Relaxed surfaces of TiSi2Ni9 (P4/mmm)

Miller indices refer to the conventional cell with roughly a = 3.5 Å, c = 10.5 Å. A slab's termination, or an adsorbate's site, needn't be the most stable one. Unless it was free, the lattice is the bulk crystal's, which may come from another functional.

A (113) slab (54 Ni, 12 Si and 6 Ti atoms), relaxed in r2SCAN:
72
Lattice="4.9654 0 0 2.4827 12.8214 0 0 0 24.8924" pbc="T T F"
Ni 1.266 6.278 7.34
Ni 3.699 6.278 7.34
Si 4.965 0.017 7.44
Si 2.483 4.164 7.415
Ni 4.965 4.178 7.419
Ni 2.483 8.517 7.371
Ti 4.965 8.503 7.355
Ni 4.965 12.804 7.447
Ni 1.223 2.101 7.467
Ni 3.743 2.101 7.467
Ni 3.717 10.751 7.495
Ni 6.214 10.751 7.495
Ti 2.483 7.053 9.309
Ni 1.246 0.623 9.445
Ni 3.72 0.623 9.445
Ni 2.483 2.72 9.443
Si 4.965 2.738 9.413
Ni 1.235 4.832 9.39
Ni 3.73 4.832 9.39
Ni 4.965 7.049 9.36
Ni 3.731 9.238 9.406
Ni 6.2 9.238 9.406
Si 4.965 11.349 9.409
Ni 2.483 11.341 9.515
Ni 4.965 1.317 11.431
Ni 1.237 3.416 11.417
Ni 3.728 3.416 11.417
Ni 2.483 5.621 11.415
Ti 4.965 5.616 11.444
Ni 3.722 7.819 11.442
Ni 6.209 7.819 11.442
Si 2.483 9.914 11.437
Ni 4.965 9.934 11.4
Si 2.483 1.318 11.46
Ni 3.732 12.046 11.473
Ni 6.199 12.046 11.473
Ti 2.483 4.163 13.448
Si 4.965 8.461 13.433
Ni 3.732 10.554 13.42
Ni 6.199 10.554 13.42
Ni 1.239 1.96 13.451
Ni 3.726 1.96 13.451
Ni 4.965 4.157 13.478
Ni 1.245 6.362 13.475
Ni 3.72 6.362 13.475
Ni 2.483 8.462 13.461
Si 2.483 12.686 13.455
Ni 4.965 12.666 13.492
Ni 4.965 7.058 15.449
Ni 3.728 9.155 15.447
Ni 6.202 9.155 15.447
Ni 2.483 11.259 15.377
Ni 1.248 0.54 15.487
Ni 3.718 0.54 15.487
Ni 2.483 2.73 15.533
Ni 1.247 4.947 15.502
Ni 3.718 4.947 15.502
Si 2.483 7.041 15.479
Si 4.965 11.25 15.483
Ti 4.965 2.726 15.584
Ni 3.705 7.677 17.425
Ni 6.225 7.677 17.425
Ni 4.965 9.796 17.446
Ni 3.717 11.849 17.398
Ni 6.214 11.849 17.398
Ti 2.483 1.275 17.538
Ni 4.965 1.262 17.522
Ni 2.483 5.6 17.473
Si 4.965 5.614 17.478
Si 2.483 9.762 17.453
Ni 1.217 3.501 17.552
Ni 3.749 3.501 17.552

A (001) slab (9 Ni, 2 Si and 1 Ti atoms), relaxed in r2SCAN with the first 4 atoms held:
12
Lattice="3.5111 0 0 0 3.5111 0 0 0 23.4451" pbc="T T F"
Si 0 0 10.773
Ni 1.756 1.756 10.756
Ni 1.756 0 12.464
Ni 0 1.756 12.464
Ni 1.756 1.756 7.293
Si 0 0 7.474
Ni 1.756 0 9.046
Ni 0 1.756 9.046
Ti 0 0 14.345
Ni 1.756 1.756 14.29
Ni 1.756 0 16.042
Ni 0 1.756 16.042

A (112) slab (45 Ni, 10 Si and 5 Ti atoms), relaxed in r2SCAN with the first 24 atoms held:
60
Lattice="4.9654 0 0 0 11.5572 0 0 0 25.5224" pbc="T T F"
Ni 0 5.176 10.661
Si 2.483 5.191 10.668
Ni 1.241 3.112 11.054
Ni 3.724 3.112 11.054
Si 0 1.033 11.439
Ni 2.483 1.048 11.447
Ni 1.241 10.53 11.834
Ni 3.724 10.53 11.834
Ni 0 8.357 12.175
Ti 2.483 8.357 12.175
Ni 1.241 6.185 12.516
Ni 3.724 6.185 12.516
Si 0 4.124 12.91
Ni 2.483 4.109 12.903
Ni 1.241 2.045 13.296
Ni 3.724 2.045 13.296
Ni 0 11.539 13.689
Si 2.483 11.524 13.681
Ni 1.241 9.463 14.076
Ni 3.724 9.463 14.076
Ti 0 7.291 14.417
Ni 2.483 7.291 14.417
Ni 1.241 5.118 14.758
Ni 3.724 5.118 14.758
Ni 1.253 1.056 7.47
Ni 3.713 1.056 7.47
Ni 0 10.485 7.675
Ti 2.483 10.455 7.706
Ni 1.214 8.296 8.048
Ni 3.751 8.296 8.048
Si 0 6.241 8.451
Ni 2.483 6.237 8.472
Ni 1.252 4.206 8.833
Ni 3.713 4.206 8.833
Si 2.483 2.184 9.127
Ni 0 2.115 9.241
Ni 1.252 0.035 9.602
Ni 3.713 0.035 9.602
Ti 0 9.426 9.86
Ni 2.483 9.414 9.912
Ni 1.244 7.247 10.293
Ni 3.721 7.247 10.293
Ni 0 3.056 15.101
Si 2.483 3.075 15.168
Ni 1.244 1.005 15.515
Ni 3.722 1.005 15.515
Si 0 10.472 15.927
Ni 2.483 10.504 15.865
Ni 1.252 8.363 16.358
Ni 3.714 8.363 16.358
Ni 0 6.199 16.62
Ti 2.483 6.217 16.668
Ni 1.24 4.025 16.948
Ni 3.725 4.025 16.948
Si 0 2.011 17.384
Ni 2.483 2.02 17.354
Ni 1.217 11.527 17.712
Ni 3.749 11.527 17.712
Si 2.483 9.584 17.994
Ni 0 9.473 18.06

A (100) slab (27 Ni, 6 Si and 3 Ti atoms), relaxed in r2SCAN with the first 12 atoms held:
36
Lattice="3.5111 0 0 0 10.4362 0 0 0 23.4776" pbc="T T F"
Ti 0 0 10.861
Ni 1.756 1.815 10.861
Si 0 3.506 10.861
Ni 1.756 5.218 10.861
Si 0 6.93 10.861
Ni 1.756 8.621 10.861
Ni 1.756 0 12.617
Ni 0 1.815 12.617
Ni 1.756 3.524 12.617
Ni 0 5.218 12.617
Ni 1.756 6.913 12.617
Ni 0 8.621 12.617
Ti 0 0 7.272
Ni 1.756 5.218 7.341
Ni 1.756 1.943 7.352
Si 0 3.514 7.447
Si 0 6.922 7.447
Ni 1.756 8.494 7.352
Ni 1.756 0 8.961
Ni 0 1.768 9.057
Ni 1.756 3.534 9.141
Ni 0 5.218 9.109
Ni 1.756 6.902 9.141
Ni 0 8.668 9.057
Ni 1.756 5.218 14.334
Ni 1.756 1.799 14.378
Si 0 3.492 14.399
Si 0 6.944 14.399
Ni 1.756 8.637 14.378
Ti 0 0 14.463
Ni 1.756 3.529 16.009
Ni 0 5.218 15.977
Ni 1.756 6.907 16.009
Ni 1.756 0 16.128
Ni 0 1.841 16.065
Ni 0 8.596 16.065

A (112) slab (90 Ni, 20 Si and 10 Ti atoms), relaxed in r2SCAN:
120
Lattice="4.9654 0 0 0 23.1145 0 0 0 25.9094" pbc="T T F"
Ni 0 21.94 7.466
Ti 2.483 21.95 7.451
Ni 1.229 8.127 7.745
Ni 3.736 8.127 7.745
Ni 1.226 19.823 7.751
Ni 3.74 19.823 7.751
Si 0 6.12 8.116
Ni 2.483 6.122 8.142
Si 0 17.776 8.183
Ni 2.483 17.791 8.195
Ni 1.261 4.121 8.519
Ni 3.705 4.121 8.519
Ni 1.257 15.77 8.572
Ni 3.708 15.77 8.572
Ni 0 2.051 8.895
Si 2.483 2.111 8.884
Ni 0 13.693 8.914
Si 2.483 13.735 8.883
Ni 1.266 0.055 9.19
Ni 3.699 0.055 9.19
Ni 1.255 11.675 9.229
Ni 3.71 11.675 9.229
Ni 2.483 9.485 9.408
Ti 0 9.462 9.459
Ti 0 20.955 9.567
Ni 2.483 20.971 9.595
Ni 1.24 7.247 9.922
Ni 3.725 7.247 9.922
Ni 1.247 18.794 10.023
Ni 3.718 18.794 10.023
Ni 0 5.151 10.33
Si 2.483 5.172 10.319
Ni 0 16.734 10.416
Si 2.483 16.744 10.395
Ni 1.235 3.095 10.733
Ni 3.73 3.095 10.733
Ni 1.24 14.684 10.768
Ni 3.725 14.684 10.768
Si 0 12.592 11.048
Si 0 1.017 11.094
Ni 2.483 1.031 11.103
Ni 2.483 12.611 11.11
Ni 1.241 10.523 11.392
Ni 3.725 10.523 11.392
Ni 1.239 22.078 11.492
Ni 3.726 22.078 11.492
Ti 2.483 8.39 11.741
Ni 0 8.374 11.757
Ni 0 19.912 11.881
Ti 2.483 19.909 11.906
Ni 1.248 6.189 12.146
Ni 3.718 6.189 12.146
Ni 1.243 17.741 12.258
Ni 3.722 17.741 12.258
Si 0 4.129 12.581
Ni 2.483 4.111 12.565
Si 0 15.688 12.644
Ni 2.483 15.674 12.639
Ni 1.241 2.045 12.955
Ni 3.724 2.045 12.955
Ni 1.241 13.603 12.955
Ni 3.724 13.603 12.955
Ni 0 11.531 13.27
Si 2.483 11.518 13.265
Ni 0 23.094 13.345
Si 2.483 23.076 13.328
Ni 1.24 9.464 13.652
Ni 3.726 9.464 13.652
Ni 1.235 21.016 13.763
Ni 3.73 21.016 13.763
Ti 0 7.296 14.004
Ni 2.483 7.293 14.028
Ti 0 18.815 14.169
Ni 2.483 18.831 14.152
Ni 1.243 5.127 14.417
Ni 3.722 5.127 14.417
Ni 1.242 16.683 14.518
Ni 3.723 16.683 14.518
Ni 0 3.06 14.806
Si 2.483 3.074 14.815
Ni 0 14.594 14.8
Si 2.483 14.613 14.862
Ni 1.242 12.521 15.141
Ni 3.723 12.521 15.141
Ni 1.248 0.996 15.176
Ni 3.718 0.996 15.176
Si 0 10.461 15.514
Ni 2.483 10.471 15.494
Si 0 22.033 15.59
Ni 2.483 22.054 15.579
Ni 1.236 8.411 15.886
Ni 3.73 8.411 15.886
Ni 1.243 19.958 15.988
Ni 3.723 19.958 15.988
Ni 0 6.234 16.315
Ti 2.483 6.25 16.342
Ti 2.483 17.743 16.45
Ni 0 17.72 16.502
Ni 1.217 4.035 16.719
Ni 3.749 4.035 16.719
Ni 1.227 15.531 16.681
Ni 3.738 15.531 16.681
Si 0 1.98 17.026
Ni 2.483 2.04 17.014
Si 0 13.47 17.026
Ni 2.483 13.512 16.995
Ni 1.225 11.435 17.337
Ni 3.74 11.435 17.337
Ni 1.222 23.084 17.391
Ni 3.743 23.084 17.391
Ni 0 9.414 17.714
Si 2.483 9.43 17.727
Ni 0 21.083 17.768
Si 2.483 21.086 17.794
Ni 1.257 7.383 18.159
Ni 3.708 7.383 18.159
Ni 1.254 19.078 18.164
Ni 3.712 19.078 18.164
Ni 2.483 5.265 18.443
Ti 0 5.255 18.458
